Relaxed surfaces of ZnCdNi6B4 (P6422)

Miller indices refer to the conventional cell with roughly a = 4.8 Å, c = 17.4 Å. A slab's termination, or an adsorbate's site, needn't be the most stable one. Unless it was free, the lattice is the bulk crystal's, which may come from another functional.

A (10-10) slab (24 B, 6 Cd, 36 Ni and 6 Zn atoms), relaxed in r2SCAN with the first 32 atoms held:
72
Lattice="4.8686 0 0 0 17.2672 0 0 0 21.8856" pbc="T T F"
Ni 1.217 1.051 9.298
Ni 3.651 1.807 9.298
Ni 3.651 4.334 9.298
Ni 1.217 4.705 9.298
Ni 3.651 6.807 9.298
Ni 1.217 7.177 9.298
Ni 1.217 9.704 9.298
Ni 3.651 10.46 9.298
Ni 3.651 12.933 9.298
Ni 1.217 13.319 9.298
Ni 3.651 15.46 9.298
Ni 1.217 15.846 9.298
B 4.454 0 9.762
B 0.403 2.878 9.768
B 4.466 8.634 9.768
B 0.414 11.511 9.762
B 0 5.756 10.479
B 0 14.389 10.466
Zn 2.434 0 11.406
Ni 0 1.421 11.406
Cd 2.434 2.878 11.406
Ni 0 3.948 11.406
Zn 2.434 5.756 11.406
Ni 0 7.563 11.406
Cd 2.434 8.634 11.406
Ni 0 10.09 11.406
Zn 2.434 11.511 11.406
Ni 0 12.563 11.406
Cd 2.434 14.389 11.406
Ni 0 16.216 11.406
B 0 5.756 12.333
B 0 14.389 12.347
Cd 4.781 2.826 6.813
Cd 0.088 8.685 6.813
Cd 0 14.389 7.011
Ni 2.313 4.038 7.196
Ni 2.556 7.473 7.196
Zn 4.845 11.516 7.229
Ni 2.35 12.659 7.208
Ni 2.518 16.119 7.208
Zn 0.024 17.262 7.229
Ni 2.404 1.431 7.269
Ni 2.465 10.08 7.269
Zn 0 5.756 7.365
B 2.434 5.756 8.116
B 2.434 14.389 8.138
B 1.994 2.877 8.725
B 2.874 8.635 8.725
B 2.003 11.513 8.752
B 2.865 17.265 8.752
B 0.302 0.006 13.167
B 4.54 2.892 13.218
B 0.329 8.62 13.218
B 4.567 11.505 13.167
Ni 3.572 1.105 13.504
Ni 1.339 4.297 13.495
Ni 3.771 4.695 13.532
Ni 1.097 6.817 13.532
Ni 3.529 7.214 13.495
Ni 1.297 10.406 13.504
Ni 1.381 12.899 13.463
Ni 3.487 15.88 13.463
Ni 1.249 1.78 13.569
Ni 3.62 9.731 13.569
Ni 3.821 13.326 13.586
Ni 1.048 15.453 13.586
B 2.87 11.571 13.722
B 1.999 17.208 13.722
B 2.839 2.943 13.815
B 2.029 8.568 13.815
B 2.434 5.756 14.225
B 2.434 14.389 14.202

A (10-10) slab (24 B, 6 Cd, 36 Ni and 6 Zn atoms), relaxed in r2SCAN with the first 36 atoms held:
72
Lattice="4.8686 0 0 0 17.2672 0 0 0 21.8856" pbc="T T F"
Cd 4.781 2.826 5.563
Cd 0.088 8.685 5.563
Cd 0 14.389 5.761
Ni 2.313 4.038 5.946
Ni 2.556 7.473 5.946
Ni 2.404 1.431 6.019
Ni 2.465 10.08 6.019
Zn 4.845 11.516 5.979
Ni 2.35 12.659 5.958
Ni 2.518 16.119 5.958
Zn 0.024 17.262 5.979
Zn 0 5.756 6.115
B 2.434 5.756 6.866
B 2.434 14.389 6.888
B 1.994 2.877 7.475
B 2.874 8.635 7.475
B 2.003 11.513 7.502
B 2.865 17.265 7.502
Ni 1.217 1.051 8.048
Ni 3.651 1.807 8.048
Ni 3.651 4.334 8.048
Ni 1.217 4.705 8.048
Ni 3.651 6.807 8.048
Ni 1.217 7.177 8.048
Ni 1.217 9.704 8.048
Ni 3.651 10.46 8.048
Ni 3.651 12.933 8.048
Ni 1.217 13.319 8.048
Ni 3.651 15.46 8.048
Ni 1.217 15.846 8.048
B 4.454 0 8.512
B 0.403 2.878 8.518
B 4.466 8.634 8.518
B 0.414 11.511 8.512
B 0 5.756 9.229
B 0 14.389 9.216
Zn 2.475 0.008 9.997
Zn 2.393 11.504 9.997
Cd 2.444 2.854 10.092
Zn 2.434 5.756 10.118
Cd 2.425 8.657 10.092
Cd 2.434 14.389 10.142
Ni 0.012 1.419 10.17
Ni 0.013 3.922 10.166
Ni 4.856 7.59 10.166
Ni 4.856 10.093 10.17
Ni 0.001 12.541 10.165
Ni 4.868 16.237 10.165
B 0 5.756 11.03
B 0 14.389 11.036
B 0.292 0.006 11.915
B 4.576 11.505 11.915
B 4.543 2.89 11.956
B 0.325 8.621 11.956
Ni 3.564 1.106 12.224
Ni 1.357 4.29 12.218
Ni 3.512 7.221 12.218
Ni 1.305 10.405 12.224
Ni 1.394 12.893 12.187
Ni 3.475 15.886 12.187
Ni 1.251 1.78 12.3
Ni 3.789 4.702 12.265
Ni 1.08 6.809 12.265
Ni 3.617 9.732 12.3
Ni 3.835 13.335 12.314
Ni 1.033 15.444 12.314
B 2.873 11.577 12.407
B 1.995 17.202 12.407
B 2.842 2.947 12.527
B 2.026 8.564 12.527
B 2.434 5.756 12.939
B 2.434 14.389 12.919

A (10-10) slab (24 B, 6 Cd, 36 Ni and 6 Zn atoms), relaxed in r2SCAN with the first 36 atoms held:
72
Lattice="4.8686 0 0 0 17.2672 0 0 0 21.8856" pbc="T T F"
B 2.434 5.756 6.411
B 2.434 14.389 6.434
B 2.839 2.943 6.82
B 2.029 8.568 6.82
B 2.87 11.571 6.913
B 1.999 17.208 6.913
Ni 3.821 13.326 7.05
Ni 1.048 15.453 7.05
Ni 3.572 1.105 7.132
Ni 1.249 1.78 7.067
Ni 1.339 4.297 7.14
Ni 3.771 4.695 7.104
Ni 1.097 6.817 7.104
Ni 3.529 7.214 7.14
Ni 3.62 9.731 7.067
Ni 1.297 10.406 7.132
Ni 1.381 12.899 7.172
Ni 3.487 15.88 7.172
B 4.54 2.892 7.417
B 0.329 8.62 7.417
B 0.302 0.006 7.469
B 4.567 11.505 7.469
B 0 5.756 8.302
B 0 14.389 8.289
Zn 2.434 0 9.229
Ni 0 1.421 9.229
Cd 2.434 2.878 9.229
Ni 0 3.948 9.229
Zn 2.434 5.756 9.229
Ni 0 7.563 9.229
Cd 2.434 8.634 9.229
Ni 0 10.09 9.229
Zn 2.434 11.511 9.229
Ni 0 12.563 9.229
Cd 2.434 14.389 9.229
Ni 0 16.216 9.229
B 0 5.756 10.112
B 0 14.389 10.119
B 4.461 0.011 10.876
B 0.42 2.897 10.918
B 4.448 8.614 10.918
B 0.407 11.5 10.876
Ni 1.248 1.059 11.27
Ni 3.681 4.319 11.346
Ni 1.252 4.71 11.256
Ni 3.616 6.802 11.256
Ni 1.188 7.192 11.346
Ni 3.621 10.452 11.27
Ni 3.61 12.933 11.309
Ni 1.161 13.33 11.325
Ni 3.708 15.449 11.325
Ni 1.258 15.845 11.309
Ni 3.687 1.82 11.351
Ni 1.182 9.692 11.351
B 2.023 2.879 11.899
B 2.846 8.633 11.899
B 1.983 11.515 11.872
B 2.886 17.264 11.872
B 2.434 14.389 12.444
B 2.434 5.756 12.491
Zn 0 5.756 13.217
Ni 2.381 1.419 13.342
Ni 2.488 10.092 13.342
Ni 2.293 4.05 13.418
Ni 2.576 7.461 13.418
Zn 4.798 11.518 13.386
Ni 2.324 12.676 13.406
Ni 2.544 16.103 13.406
Zn 0.07 17.26 13.386
Cd 0 14.389 13.628
Cd 4.778 2.824 13.83
Cd 0.091 8.688 13.83

A (10-10) slab with H added as an adsorbate (48 B, 12 Cd, 1 H, 72 Ni and 12 Zn atoms), relaxed in r2SCAN with the first 72 atoms held:
145
Lattice="9.7371 0 0 0 17.2672 0 0 0 21.8856" pbc="T T F"
B 2.434 5.756 6.411
B 7.303 5.756 6.411
B 2.434 14.389 6.434
B 7.303 14.389 6.434
B 2.839 2.943 6.82
B 7.708 2.943 6.82
B 2.029 8.568 6.82
B 6.898 8.568 6.82
B 2.87 11.571 6.913
B 7.738 11.571 6.913
B 1.999 17.208 6.913
B 6.867 17.208 6.913
Ni 3.821 13.326 7.05
Ni 8.689 13.326 7.05
Ni 1.048 15.453 7.05
Ni 5.916 15.453 7.05
Ni 3.572 1.105 7.132
Ni 8.44 1.105 7.132
Ni 1.249 1.78 7.067
Ni 6.117 1.78 7.067
Ni 1.339 4.297 7.14
Ni 6.208 4.297 7.14
Ni 3.771 4.695 7.104
Ni 8.64 4.695 7.104
Ni 1.097 6.817 7.104
Ni 5.966 6.817 7.104
Ni 3.529 7.214 7.14
Ni 8.398 7.214 7.14
Ni 3.62 9.731 7.067
Ni 8.488 9.731 7.067
Ni 1.297 10.406 7.132
Ni 6.166 10.406 7.132
Ni 1.381 12.899 7.172
Ni 6.25 12.899 7.172
Ni 3.487 15.88 7.172
Ni 8.356 15.88 7.172
B 4.54 2.892 7.417
B 9.408 2.892 7.417
B 0.329 8.62 7.417
B 5.197 8.62 7.417
B 0.302 0.006 7.469
B 5.17 0.006 7.469
B 4.567 11.505 7.469
B 9.435 11.505 7.469
B 0 5.756 8.302
B 4.869 5.756 8.302
B 0 14.389 8.289
B 4.869 14.389 8.289
Zn 2.434 0 9.229
Zn 7.303 0 9.229
Ni 0 1.421 9.229
Ni 4.869 1.421 9.229
Cd 2.434 2.878 9.229
Cd 7.303 2.878 9.229
Ni 0 3.948 9.229
Ni 4.869 3.948 9.229
Zn 2.434 5.756 9.229
Zn 7.303 5.756 9.229
Ni 0 7.563 9.229
Ni 4.869 7.563 9.229
Cd 2.434 8.634 9.229
Cd 7.303 8.634 9.229
Ni 0 10.09 9.229
Ni 4.869 10.09 9.229
Zn 2.434 11.511 9.229
Zn 7.303 11.511 9.229
Ni 0 12.563 9.229
Ni 4.869 12.563 9.229
Cd 2.434 14.389 9.229
Cd 7.303 14.389 9.229
Ni 0 16.216 9.229
Ni 4.869 16.216 9.229
B 0.003 5.755 10.113
B 4.868 5.755 10.11
B 0.003 14.389 10.117
B 4.865 14.39 10.119
B 4.47 0.008 10.882
B 9.329 0.009 10.871
B 0.418 2.901 10.918
B 5.282 2.9 10.916
B 4.447 8.613 10.918
B 9.317 8.613 10.917
B 0.406 11.505 10.879
B 5.275 11.502 10.876
Ni 1.24 1.066 11.267
Ni 6.115 1.067 11.266
Ni 8.553 1.817 11.343
Ni 3.683 4.316 11.346
Ni 8.548 4.317 11.347
Ni 1.252 4.708 11.262
Ni 6.121 4.711 11.253
Ni 3.617 6.799 11.257
Ni 8.486 6.8 11.255
Ni 1.188 7.193 11.348
Ni 6.056 7.193 11.348
Ni 3.621 10.452 11.272
Ni 8.49 10.451 11.271
Ni 3.608 12.935 11.312
Ni 8.477 12.929 11.307
Ni 1.159 13.338 11.335
Ni 6.027 13.33 11.325
Ni 3.706 15.45 11.336
Ni 8.581 15.445 11.325
Ni 6.129 15.846 11.308
Ni 1.268 15.853 11.328
Ni 3.676 1.813 11.353
Ni 1.181 9.695 11.353
Ni 6.05 9.693 11.351
B 2.862 17.258 11.823
B 2.015 2.865 11.923
B 6.894 2.88 11.898
B 2.847 8.63 11.898
B 7.715 8.631 11.9
B 1.984 11.519 11.874
B 6.851 11.513 11.873
B 7.743 17.258 11.862
B 7.306 14.384 12.443
B 2.443 5.748 12.494
B 7.302 5.756 12.491
B 2.433 14.397 12.465
Zn 4.872 5.751 13.217
Zn 9.731 5.758 13.216
Zn 9.733 0.001 13.339
Ni 7.256 1.415 13.339
Ni 2.489 10.084 13.343
Ni 7.358 10.085 13.342
Ni 2.399 1.347 13.367
Ni 2.305 4.046 13.422
Ni 7.157 4.052 13.418
Ni 2.581 7.458 13.418
Ni 7.449 7.458 13.42
Zn 4.799 11.513 13.387
Zn 9.665 11.518 13.385
Ni 2.325 12.673 13.411
Ni 7.193 12.672 13.407
Ni 7.424 16.093 13.407
Ni 2.601 16.153 13.426
Zn 5.054 17.226 13.369
Cd 4.868 14.368 13.634
Cd 9.731 14.383 13.633
Cd 4.777 2.819 13.825
Cd 9.647 2.836 13.822
Cd 0.099 8.682 13.832
Cd 4.968 8.681 13.83
H 2.565 0.141 14.461

A (10-10) slab with H added as an adsorbate (48 B, 12 Cd, 1 H, 72 Ni and 12 Zn atoms), relaxed in r2SCAN with the first 72 atoms held:
145
Lattice="9.7371 0 0 0 17.2672 0 0 0 21.8856" pbc="T T F"
Cd 4.781 2.826 5.563
Cd 9.649 2.826 5.563
Cd 0.088 8.685 5.563
Cd 4.956 8.685 5.563
Cd 0 14.389 5.761
Cd 4.869 14.389 5.761
Ni 2.313 4.038 5.946
Ni 7.182 4.038 5.946
Ni 2.556 7.473 5.946
Ni 7.424 7.473 5.946
Ni 2.404 1.431 6.019
Ni 7.272 1.431 6.019
Ni 2.465 10.08 6.019
Ni 7.334 10.08 6.019
Zn 4.845 11.516 5.979
Zn 9.714 11.516 5.979
Ni 2.35 12.659 5.958
Ni 7.219 12.659 5.958
Ni 2.518 16.119 5.958
Ni 7.387 16.119 5.958
Zn 0.024 17.262 5.979
Zn 4.892 17.262 5.979
Zn 0 5.756 6.115
Zn 4.869 5.756 6.115
B 2.434 5.756 6.866
B 7.303 5.756 6.866
B 2.434 14.389 6.888
B 7.303 14.389 6.888
B 1.994 2.877 7.475
B 6.863 2.877 7.475
B 2.874 8.635 7.475
B 7.743 8.635 7.475
B 2.003 11.513 7.502
B 6.872 11.513 7.502
B 2.865 17.265 7.502
B 7.734 17.265 7.502
Ni 1.217 1.051 8.048
Ni 6.086 1.051 8.048
Ni 3.651 1.807 8.048
Ni 8.52 1.807 8.048
Ni 3.651 4.334 8.048
Ni 8.52 4.334 8.048
Ni 1.217 4.705 8.048
Ni 6.086 4.705 8.048
Ni 3.651 6.807 8.048
Ni 8.52 6.807 8.048
Ni 1.217 7.177 8.048
Ni 6.086 7.177 8.048
Ni 1.217 9.704 8.048
Ni 6.086 9.704 8.048
Ni 3.651 10.46 8.048
Ni 8.52 10.46 8.048
Ni 3.651 12.933 8.048
Ni 8.52 12.933 8.048
Ni 1.217 13.319 8.048
Ni 6.086 13.319 8.048
Ni 3.651 15.46 8.048
Ni 8.52 15.46 8.048
Ni 1.217 15.846 8.048
Ni 6.086 15.846 8.048
B 4.454 0 8.512
B 9.323 0 8.512
B 0.403 2.878 8.518
B 5.271 2.878 8.518
B 4.466 8.634 8.518
B 9.335 8.634 8.518
B 0.414 11.511 8.512
B 5.283 11.511 8.512
B 0 5.756 9.229
B 4.869 5.756 9.229
B 0 14.389 9.216
B 4.869 14.389 9.216
Zn 2.472 0.009 10
Zn 7.342 0.005 9.995
Zn 2.396 11.504 10
Zn 7.263 11.506 9.995
Cd 2.431 2.857 10.103
Cd 7.289 2.856 10.093
Zn 2.434 5.756 10.114
Zn 7.302 5.756 10.109
Cd 2.437 8.655 10.104
Cd 7.316 8.655 10.093
Cd 2.434 14.39 10.142
Cd 7.303 14.39 10.141
Ni 0 1.414 10.172
Ni 4.865 1.408 10.163
Ni 4.864 3.926 10.164
Ni 9.722 3.913 10.151
Ni 0.004 7.586 10.164
Ni 4.884 7.598 10.151
Ni 0.003 10.104 10.163
Ni 4.868 10.098 10.172
Ni 0.001 12.544 10.165
Ni 4.869 12.541 10.166
Ni 0 16.237 10.166
Ni 4.867 16.234 10.165
B 0.033 5.741 11.043
B 4.835 5.771 11.043
B 4.87 14.388 11.032
B 9.736 14.39 11.032
B 0.265 0.015 11.919
B 5.128 0.022 11.912
B 4.602 11.497 11.919
B 9.477 11.489 11.912
B 9.384 2.907 11.964
B 4.488 2.961 12.021
B 0.38 8.551 12.021
B 5.221 8.605 11.963
Ni 3.537 1.142 12.227
Ni 8.397 1.122 12.221
Ni 1.286 4.304 12.216
Ni 6.154 4.318 12.239
Ni 8.594 4.702 12.22
Ni 3.653 4.757 12.206
Ni 1.214 6.755 12.207
Ni 6.01 6.81 12.22
Ni 3.582 7.207 12.215
Ni 8.451 7.194 12.238
Ni 1.331 10.37 12.227
Ni 6.208 10.39 12.222
Ni 1.411 12.873 12.18
Ni 6.28 12.878 12.181
Ni 3.456 15.907 12.18
Ni 8.325 15.902 12.181
Ni 1.216 1.789 12.313
Ni 6.072 1.808 12.299
Ni 3.652 9.723 12.313
Ni 8.533 9.704 12.299
Ni 3.846 13.333 12.317
Ni 8.716 13.33 12.316
Ni 1.021 15.446 12.317
Ni 5.889 15.45 12.316
B 2.894 11.562 12.404
B 7.773 11.559 12.396
B 1.973 17.218 12.404
B 6.832 17.22 12.396
B 7.667 2.963 12.525
B 6.938 8.549 12.525
B 2.783 2.992 12.55
B 2.085 8.52 12.55
B 2.434 14.39 12.9
B 7.303 14.39 12.899
B 7.302 5.756 12.983
B 2.434 5.756 13.364
H 2.433 5.756 14.562

A (10-10) slab with CH3 added as an adsorbate (48 B, 1 C, 12 Cd, 3 H, 72 Ni and 12 Zn atoms), relaxed in r2SCAN with the first 72 atoms held:
148
Lattice="9.7371 0 0 0 17.2672 0 0 0 21.8856" pbc="T T F"
Cd 4.781 2.826 5.563
Cd 9.649 2.826 5.563
Cd 0.088 8.685 5.563
Cd 4.956 8.685 5.563
Cd 0 14.389 5.761
Cd 4.869 14.389 5.761
Ni 2.313 4.038 5.946
Ni 7.182 4.038 5.946
Ni 2.556 7.473 5.946
Ni 7.424 7.473 5.946
Ni 2.404 1.431 6.019
Ni 7.272 1.431 6.019
Ni 2.465 10.08 6.019
Ni 7.334 10.08 6.019
Zn 4.845 11.516 5.979
Zn 9.714 11.516 5.979
Ni 2.35 12.659 5.958
Ni 7.219 12.659 5.958
Ni 2.518 16.119 5.958
Ni 7.387 16.119 5.958
Zn 0.024 17.262 5.979
Zn 4.892 17.262 5.979
Zn 0 5.756 6.115
Zn 4.869 5.756 6.115
B 2.434 5.756 6.866
B 7.303 5.756 6.866
B 2.434 14.389 6.888
B 7.303 14.389 6.888
B 1.994 2.877 7.475
B 6.863 2.877 7.475
B 2.874 8.635 7.475
B 7.743 8.635 7.475
B 2.003 11.513 7.502
B 6.872 11.513 7.502
B 2.865 17.265 7.502
B 7.734 17.265 7.502
Ni 1.217 1.051 8.048
Ni 6.086 1.051 8.048
Ni 3.651 1.807 8.048
Ni 8.52 1.807 8.048
Ni 3.651 4.334 8.048
Ni 8.52 4.334 8.048
Ni 1.217 4.705 8.048
Ni 6.086 4.705 8.048
Ni 3.651 6.807 8.048
Ni 8.52 6.807 8.048
Ni 1.217 7.177 8.048
Ni 6.086 7.177 8.048
Ni 1.217 9.704 8.048
Ni 6.086 9.704 8.048
Ni 3.651 10.46 8.048
Ni 8.52 10.46 8.048
Ni 3.651 12.933 8.048
Ni 8.52 12.933 8.048
Ni 1.217 13.319 8.048
Ni 6.086 13.319 8.048
Ni 3.651 15.46 8.048
Ni 8.52 15.46 8.048
Ni 1.217 15.846 8.048
Ni 6.086 15.846 8.048
B 4.454 0 8.512
B 9.323 0 8.512
B 0.403 2.878 8.518
B 5.271 2.878 8.518
B 4.466 8.634 8.518
B 9.335 8.634 8.518
B 0.414 11.511 8.512
B 5.283 11.511 8.512
B 0 5.756 9.229
B 4.869 5.756 9.229
B 0 14.389 9.216
B 4.869 14.389 9.216
Zn 2.469 0.009 10.002
Zn 7.34 0.004 9.996
Zn 2.399 11.505 10.001
Zn 7.265 11.505 9.995
Cd 2.428 2.858 10.104
Cd 7.284 2.856 10.094
Ni 9.716 3.913 10.149
Zn 2.431 5.759 10.101
Zn 7.301 5.754 10.106
Ni 4.89 7.599 10.149
Cd 2.442 8.657 10.104
Cd 7.323 8.654 10.093
Cd 2.434 14.39 10.142
Cd 7.303 14.389 10.141
Ni 4.861 1.407 10.162
Ni 9.734 1.413 10.171
Ni 4.859 3.926 10.166
Ni 0.013 7.586 10.166
Ni 0.009 10.105 10.161
Ni 4.873 10.098 10.172
Ni 0.002 12.545 10.165
Ni 4.87 12.542 10.167
Ni 4.866 16.234 10.165
Ni 9.736 16.237 10.167
B 0.036 5.74 11.049
B 4.835 5.771 11.049
B 4.87 14.389 11.031
B 9.736 14.39 11.031
B 0.258 0.014 11.922
B 5.121 0.024 11.913
B 4.612 11.498 11.922
B 9.487 11.488 11.914
B 9.375 2.908 11.965
B 4.476 2.972 12.03
B 0.394 8.539 12.031
B 5.233 8.604 11.965
Ni 3.53 1.146 12.228
Ni 8.388 1.124 12.221
Ni 1.267 4.295 12.215
Ni 6.138 4.325 12.244
Ni 8.577 4.7 12.208
Ni 3.621 4.765 12.196
Ni 1.249 6.745 12.198
Ni 6.031 6.813 12.207
Ni 3.604 7.217 12.213
Ni 8.469 7.187 12.243
Ni 1.34 10.365 12.228
Ni 6.22 10.388 12.221
Ni 1.417 12.869 12.18
Ni 6.286 12.875 12.18
Ni 3.453 15.909 12.18
Ni 8.321 15.904 12.18
Ni 1.205 1.785 12.316
Ni 6.06 1.812 12.3
Ni 3.665 9.726 12.318
Ni 8.547 9.7 12.298
Ni 3.851 13.335 12.319
Ni 8.72 13.33 12.318
Ni 1.019 15.444 12.318
Ni 5.887 15.449 12.318
B 2.902 11.561 12.403
B 7.784 11.557 12.394
B 1.968 17.217 12.404
B 6.824 17.222 12.395
B 2.769 2.994 12.547
B 7.655 2.965 12.524
B 2.102 8.516 12.548
B 6.953 8.547 12.523
B 2.435 14.389 12.898
B 7.303 14.389 12.897
B 7.304 5.756 12.995
B 2.441 5.757 13.423
C 2.447 5.782 14.983
H 2.508 4.776 15.405
H 1.544 6.257 15.377
H 3.303 6.353 15.355

A (10-10) slab with CH3 added as an adsorbate (48 B, 1 C, 12 Cd, 3 H, 72 Ni and 12 Zn atoms), relaxed in r2SCAN with the first 72 atoms held:
148
Lattice="9.7371 0 0 0 17.2672 0 0 0 21.8856" pbc="T T F"
B 2.434 5.756 6.411
B 7.303 5.756 6.411
B 2.434 14.389 6.434
B 7.303 14.389 6.434
B 2.839 2.943 6.82
B 7.708 2.943 6.82
B 2.029 8.568 6.82
B 6.898 8.568 6.82
B 2.87 11.571 6.913
B 7.738 11.571 6.913
B 1.999 17.208 6.913
B 6.867 17.208 6.913
Ni 3.821 13.326 7.05
Ni 8.689 13.326 7.05
Ni 1.048 15.453 7.05
Ni 5.916 15.453 7.05
Ni 3.572 1.105 7.132
Ni 8.44 1.105 7.132
Ni 1.249 1.78 7.067
Ni 6.117 1.78 7.067
Ni 1.339 4.297 7.14
Ni 6.208 4.297 7.14
Ni 3.771 4.695 7.104
Ni 8.64 4.695 7.104
Ni 1.097 6.817 7.104
Ni 5.966 6.817 7.104
Ni 3.529 7.214 7.14
Ni 8.398 7.214 7.14
Ni 3.62 9.731 7.067
Ni 8.488 9.731 7.067
Ni 1.297 10.406 7.132
Ni 6.166 10.406 7.132
Ni 1.381 12.899 7.172
Ni 6.25 12.899 7.172
Ni 3.487 15.88 7.172
Ni 8.356 15.88 7.172
B 4.54 2.892 7.417
B 9.408 2.892 7.417
B 0.329 8.62 7.417
B 5.197 8.62 7.417
B 0.302 0.006 7.469
B 5.17 0.006 7.469
B 4.567 11.505 7.469
B 9.435 11.505 7.469
B 0 5.756 8.302
B 4.869 5.756 8.302
B 0 14.389 8.289
B 4.869 14.389 8.289
Zn 2.434 0 9.229
Zn 7.303 0 9.229
Ni 0 1.421 9.229
Ni 4.869 1.421 9.229
Cd 2.434 2.878 9.229
Cd 7.303 2.878 9.229
Ni 0 3.948 9.229
Ni 4.869 3.948 9.229
Zn 2.434 5.756 9.229
Zn 7.303 5.756 9.229
Ni 0 7.563 9.229
Ni 4.869 7.563 9.229
Cd 2.434 8.634 9.229
Cd 7.303 8.634 9.229
Ni 0 10.09 9.229
Ni 4.869 10.09 9.229
Zn 2.434 11.511 9.229
Zn 7.303 11.511 9.229
Ni 0 12.563 9.229
Ni 4.869 12.563 9.229
Cd 2.434 14.389 9.229
Cd 7.303 14.389 9.229
Ni 0 16.216 9.229
Ni 4.869 16.216 9.229
B 4.868 5.756 10.112
B 9.731 5.755 10.109
B 4.876 14.389 10.113
B 9.728 14.388 10.119
B 4.462 0.009 10.86
B 9.331 0.007 10.884
B 0.401 2.899 10.908
B 5.283 2.899 10.916
B 4.448 8.614 10.918
B 9.312 8.611 10.919
B 0.403 11.497 10.873
B 5.275 11.51 10.882
Ni 3.612 6.801 11.249
Ni 1.243 1.072 11.251
Ni 6.105 1.071 11.301
Ni 3.677 1.813 11.333
Ni 3.669 4.318 11.335
Ni 8.542 4.309 11.343
Ni 1.241 4.711 11.258
Ni 6.11 4.711 11.27
Ni 8.477 6.797 11.25
Ni 3.621 10.45 11.271
Ni 8.485 10.451 11.269
Ni 3.607 12.923 11.299
Ni 8.475 12.936 11.311
Ni 1.159 13.323 11.316
Ni 6.028 13.348 11.34
Ni 3.717 15.442 11.317
Ni 8.565 15.45 11.331
Ni 1.261 15.841 11.3
Ni 8.535 1.809 11.381
Ni 1.181 7.193 11.352
Ni 6.051 7.194 11.355
Ni 1.178 9.69 11.352
Ni 6.048 9.698 11.353
Ni 6.14 15.862 11.363
B 2.847 17.246 11.844
B 7.73 17.253 11.835
B 2.025 2.884 11.893
B 6.879 2.87 11.919
B 2.845 8.632 11.899
B 7.711 8.63 11.898
B 1.981 11.509 11.868
B 6.852 11.523 11.877
B 2.438 14.371 12.425
B 7.302 5.75 12.498
B 2.415 5.769 12.483
B 7.31 14.408 12.482
Zn 4.834 5.763 13.221
Zn 9.709 5.762 13.22
Zn 4.754 0.03 13.277
Ni 2.387 1.412 13.327
Ni 2.489 10.084 13.343
Ni 7.356 10.087 13.344
Zn 0.273 17.197 13.324
Ni 7.24 1.346 13.426
Ni 7.181 4.04 13.419
Ni 2.299 4.068 13.413
Ni 2.587 7.462 13.421
Ni 7.46 7.459 13.42
Zn 4.806 11.499 13.391
Zn 9.663 11.506 13.388
Ni 2.323 12.667 13.402
Ni 7.196 12.68 13.414
Ni 2.558 16.062 13.404
Ni 7.556 16.179 13.473
Cd 0.005 14.347 13.624
Cd 4.831 14.354 13.617
Cd 9.681 2.831 13.777
Cd 4.741 2.868 13.781
Cd 0.102 8.682 13.837
Cd 4.972 8.675 13.836
C 7.485 0.056 15.105
H 7.21 1.165 15.186
H 6.677 16.841 15.663
H 8.404 17.257 15.688
